Relaxed structures from a DFT study of these cases:
- a 2-atom Mo cluster on Si(100)-(2×1), with one NH2 and one H on each dimer, and every NH2 on the same side of the row
- a single Mo adatom on Si(100)-(2×1), with one NH2 and one H on each dimer, and every NH2 on the same side of the row
- a 3-atom Mo cluster on Si(100)-(2×1), with one NH2 and one H on each dimer, and every NH2 on the same side of the row

They can include metastable forms and reference structures, such as a clean host or a free molecule. Learned potentials proposed many of the starting structures, and made any amorphous part.

A slab (H28Mo3N4Si56), relaxed in rev-vdW-DF2 with the first 32 atoms held:
91
Lattice="10.8715 0 0 0 10.8715 0 0 0 29.7" pbc="T T F"
H 0.806 0.806 2.006
H 6.239 0.804 2
H 1.912 1.912 2.006
H 7.35 1.914 2
H 3.524 3.524 2.006
H 8.957 3.522 2
H 4.63 4.63 2.006
H 10.068 4.632 2
H 0.804 6.239 2
H 6.242 6.242 2.006
H 7.348 7.348 2.006
H 1.914 7.35 2
H 3.522 8.957 2
H 8.959 8.959 2.006
H 4.632 10.068 2
H 10.066 10.066 2.006
Si 0 0 2.928
Si 5.436 0 2.928
Si 2.718 2.718 2.928
Si 8.154 2.718 2.928
Si 0 5.436 2.928
Si 5.436 5.436 2.928
Si 2.718 8.154 2.928
Si 8.154 8.154 2.928
Si 4.077 1.359 4.287
Si 9.513 1.359 4.287
Si 1.359 4.077 4.287
Si 6.795 4.077 4.287
Si 4.077 6.795 4.287
Si 9.513 6.795 4.287
Si 1.359 9.513 4.287
Si 6.795 9.513 4.287
Si 8.169 0.002 5.64
Si 5.43 2.74 5.637
Si 10.837 2.739 5.647
Si 8.178 5.403 5.658
Si 2.705 5.452 5.657
Si 0.017 8.137 5.662
Si 5.426 8.156 5.66
Si 2.725 10.857 5.664
Si 1.306 1.342 6.94
Si 6.872 1.447 6.974
Si 4.036 4.063 6.985
Si 6.77 6.742 6.953
Si 9.495 9.481 6.983
Si 9.521 4.071 7.112
Si 1.351 6.776 7.09
Si 4.092 9.514 7.079
Si 5.537 0.12 8.287
Si 2.619 2.711 8.28
Si 5.413 5.411 8.321
Si 8.143 8.067 8.28
Si 10.864 10.851 8.31
Si 8.148 2.724 8.527
Si 0.029 5.395 8.525
Si 2.724 8.142 8.488
Si 4.038 1.448 9.578
Si 6.889 9.525 9.595
Si 9.453 6.805 9.744
Si 9.558 1.274 9.8
Si 1.418 3.974 9.839
Si 6.666 4.085 9.816
Si 4.112 6.724 9.818
Si 1.357 9.595 9.791
Mo 4.368 9.789 10.155
Si 7.629 5.936 10.947
Si 10.407 8.595 10.928
Si 0.482 2.149 11.048
Si 8.686 10.307 10.99
Si 4.955 3.101 11.128
Si 3.254 4.877 11.055
Si 5.893 7.643 11.1
Si 2.183 0.409 11.268
H 6.415 0.804 11.605
Mo 4.444 0.769 12.025
Mo 6.119 9.954 12.088
H 7.981 5.642 12.392
H 10.717 8.23 12.366
N 10.819 2.44 12.704
N 2.952 5.425 12.703
H 2.247 6.157 12.814
N 8.309 10.363 12.767
H 10.204 3.242 12.855
N 5.784 7.853 12.923
H 8.355 0.42 13.196
H 8.861 9.715 13.336
H 0.667 2.423 13.427
H 2.809 4.707 13.413
H 4.866 7.743 13.36
H 6.478 7.33 13.463
H 5.129 10.679 13.504
